Relaxed surfaces of CaNb3O6 (Immm)

Miller indices refer to the conventional cell with roughly a = 6.7 Å, b = 7.1 Å, c = 10.3 Å. A slab's termination, or an adsorbate's site, needn't be the most stable one. Unless it was free, the lattice is the bulk crystal's, which may come from another functional.

A (101) slab with O added as an adsorbate (Ca8Nb24O49), relaxed in RPBE with the first 52 atoms held:
81
Lattice="7.1836 0 0 0.0356 12.4226 0 0 0 25.32" pbc="T T F"
O 6.149 1.097 6.405
O 4.038 4.767 6.405
O 2.575 7.309 6.405
O 0.464 10.978 6.405
O 1.92 1.106 6.602
O 5.53 7.317 6.602
Ca 4.01 2.309 6.994
Ca 0.436 8.52 6.994
Nb 0.333 2.007 7.462
Nb 5.511 5.493 7.462
Nb 2.473 5.558 7.473
Nb 3.943 8.218 7.462
Nb 1.937 11.704 7.462
Nb 6.083 11.77 7.473
O 6.091 3.507 7.708
O 1.882 3.583 7.72
O 0.469 6.039 7.721
O 2.517 9.718 7.708
O 5.491 9.795 7.72
O 4.078 12.25 7.721
O 3.645 2.099 9.386
O 0.071 8.31 9.386
O 0.672 2.022 9.463
O 5.694 5.779 9.462
O 4.282 8.233 9.463
O 2.12 11.99 9.462
Nb 0.066 0.039 9.677
Nb 3.675 6.25 9.677
Nb 4.161 0.121 9.768
Nb 2.195 3.538 9.768
Nb 0.587 6.333 9.768
Nb 5.805 9.749 9.768
Ca 5.639 3.246 10.031
Ca 2.065 9.458 10.031
O 0.531 4.441 10.484
O 4.141 10.652 10.484
O 5.76 0.818 10.829
O 3.601 4.571 10.829
O 2.186 7.029 10.829
O 7.21 10.782 10.829
O 3.571 0.42 11.991
O 2.156 2.878 11.991
O 7.181 6.631 11.991
O 5.766 9.09 11.991
O 5.225 3.008 12.336
O 1.651 9.219 12.336
Ca 0.118 4.203 12.789
Ca 3.727 10.414 12.789
Nb 5.17 1.117 13.052
Nb 3.561 3.911 13.052
Nb 1.596 7.328 13.052
Nb 7.171 10.123 13.052
Nb 2.08 1.202 13.134
Nb 5.654 7.346 13.127
O 0.071 1.659 13.364
O 2.102 5.34 13.432
O 5.08 5.466 13.409
O 3.696 7.916 13.39
O 1.54 11.644 13.382
O 5.715 11.57 13.44
O 1.727 7.666 15.04
O 5.288 1.386 15.103
O 3.866 3.822 15.05
O 6.868 3.877 15.11
O 0.327 10.086 15.084
O 3.289 10.154 15.14
Nb 6.888 8.097 15.332
Nb 0.248 1.935 15.367
Nb 3.29 1.86 15.364
Nb 3.86 8.163 15.383
Nb 1.85 11.636 15.375
Ca 5.366 11.35 15.841
Ca 1.777 5.116 15.862
Nb 5.43 5.139 15.95
O 0.232 0.117 16.234
O 3.785 6.4 16.202
O 6.969 6.334 16.35
O 3.182 0.12 16.428
O 1.737 2.656 16.408
O 5.353 8.879 16.413
O 5.277 4.332 17.472

A (101) slab with C added as an adsorbate (CCa8Nb24O48), relaxed in RPBE with the first 52 atoms held:
81
Lattice="7.1836 0 0 0.0356 12.4226 0 0 0 25.32" pbc="T T F"
O 6.149 1.097 6.405
O 4.038 4.767 6.405
O 2.575 7.309 6.405
O 0.464 10.978 6.405
O 1.92 1.106 6.602
O 5.53 7.317 6.602
Ca 4.01 2.309 6.994
Ca 0.436 8.52 6.994
Nb 0.333 2.007 7.462
Nb 5.511 5.493 7.462
Nb 2.473 5.558 7.473
Nb 3.943 8.218 7.462
Nb 1.937 11.704 7.462
Nb 6.083 11.77 7.473
O 6.091 3.507 7.708
O 1.882 3.583 7.72
O 0.469 6.039 7.721
O 2.517 9.718 7.708
O 5.491 9.795 7.72
O 4.078 12.25 7.721
O 3.645 2.099 9.386
O 0.071 8.31 9.386
O 0.672 2.022 9.463
O 5.694 5.779 9.462
O 4.282 8.233 9.463
O 2.12 11.99 9.462
Nb 0.066 0.039 9.677
Nb 3.675 6.25 9.677
Nb 4.161 0.121 9.768
Nb 2.195 3.538 9.768
Nb 0.587 6.333 9.768
Nb 5.805 9.749 9.768
Ca 5.639 3.246 10.031
Ca 2.065 9.458 10.031
O 0.531 4.441 10.484
O 4.141 10.652 10.484
O 5.76 0.818 10.829
O 3.601 4.571 10.829
O 2.186 7.029 10.829
O 7.21 10.782 10.829
O 3.571 0.42 11.991
O 2.156 2.878 11.991
O 7.181 6.631 11.991
O 5.766 9.09 11.991
O 5.225 3.008 12.336
O 1.651 9.219 12.336
Ca 0.118 4.203 12.789
Ca 3.727 10.414 12.789
Nb 5.17 1.117 13.052
Nb 3.561 3.911 13.052
Nb 1.596 7.328 13.052
Nb 7.171 10.123 13.052
Nb 1.988 1.194 13.121
Nb 5.636 7.339 13.116
O 5.002 5.497 13.24
O 0.094 1.57 13.253
O 2.086 5.351 13.441
O 5.711 11.538 13.442
O 3.688 7.933 13.454
O 1.567 11.639 13.466
O 6.809 3.921 14.943
O 5.322 1.424 15.078
O 3.879 3.892 15.072
O 1.72 7.596 15.082
O 0.318 10.082 15.085
Nb 6.889 8.095 15.332
O 3.258 10.141 15.266
Nb 3.295 1.893 15.36
Nb 3.86 8.121 15.454
Nb 1.82 11.683 15.455
Ca 5.399 11.359 15.816
Ca 1.842 5.203 15.851
Nb 6.989 2.318 16.112
Nb 5.519 4.877 16.103
O 0.284 0.15 16.312
O 3.896 6.384 16.325
O 3.178 0.203 16.441
O 1.677 2.8 16.369
O 6.874 6.263 16.366
O 5.385 8.867 16.424
C 5.908 3.408 17.327

A (101) slab with C added as an adsorbate (CCa8Nb24O48), relaxed in RPBE with the first 52 atoms held:
81
Lattice="7.1836 0 0 0.0356 12.4226 0 0 0 25.32" pbc="T T F"
O 6.149 1.097 6.405
O 4.038 4.767 6.405
O 2.575 7.309 6.405
O 0.464 10.978 6.405
O 1.92 1.106 6.602
O 5.53 7.317 6.602
Ca 4.01 2.309 6.994
Ca 0.436 8.52 6.994
Nb 0.333 2.007 7.462
Nb 5.511 5.493 7.462
Nb 2.473 5.558 7.473
Nb 3.943 8.218 7.462
Nb 1.937 11.704 7.462
Nb 6.083 11.77 7.473
O 6.091 3.507 7.708
O 1.882 3.583 7.72
O 0.469 6.039 7.721
O 2.517 9.718 7.708
O 5.491 9.795 7.72
O 4.078 12.25 7.721
O 3.645 2.099 9.386
O 0.071 8.31 9.386
O 0.672 2.022 9.463
O 5.694 5.779 9.462
O 4.282 8.233 9.463
O 2.12 11.99 9.462
Nb 0.066 0.039 9.677
Nb 3.675 6.25 9.677
Nb 4.161 0.121 9.768
Nb 2.195 3.538 9.768
Nb 0.587 6.333 9.768
Nb 5.805 9.749 9.768
Ca 5.639 3.246 10.031
Ca 2.065 9.458 10.031
O 0.531 4.441 10.484
O 4.141 10.652 10.484
O 5.76 0.818 10.829
O 3.601 4.571 10.829
O 2.186 7.029 10.829
O 7.21 10.782 10.829
O 3.571 0.42 11.991
O 2.156 2.878 11.991
O 7.181 6.631 11.991
O 5.766 9.09 11.991
O 5.225 3.008 12.336
O 1.651 9.219 12.336
Ca 0.118 4.203 12.789
Ca 3.727 10.414 12.789
Nb 5.17 1.117 13.052
Nb 3.561 3.911 13.052
Nb 1.596 7.328 13.052
Nb 7.171 10.123 13.052
Nb 2.047 1.159 13.121
Nb 5.69 7.417 13.127
O 0.071 1.674 13.377
O 2.11 5.355 13.425
O 5.122 5.439 13.363
O 3.684 7.873 13.352
O 1.607 11.627 13.357
O 5.727 11.556 13.422
O 5.274 1.432 15.028
O 3.908 3.914 15.091
O 6.829 3.945 15.105
O 1.707 7.609 15.093
O 0.275 10.069 15.066
O 3.275 10.064 15.119
Nb 3.276 1.869 15.347
Nb 0.255 1.944 15.394
Nb 5.411 5.427 15.358
Nb 6.884 8.093 15.353
Nb 3.845 8.198 15.353
Nb 1.857 11.697 15.501
Ca 1.762 5.133 15.846
Ca 5.347 11.345 15.891
O 3.854 6.357 16.22
O 0.143 0.188 16.271
O 1.69 2.743 16.399
O 6.791 6.34 16.404
O 5.353 8.888 16.416
C 3.122 0.139 16.699
O 3.887 0.814 17.464
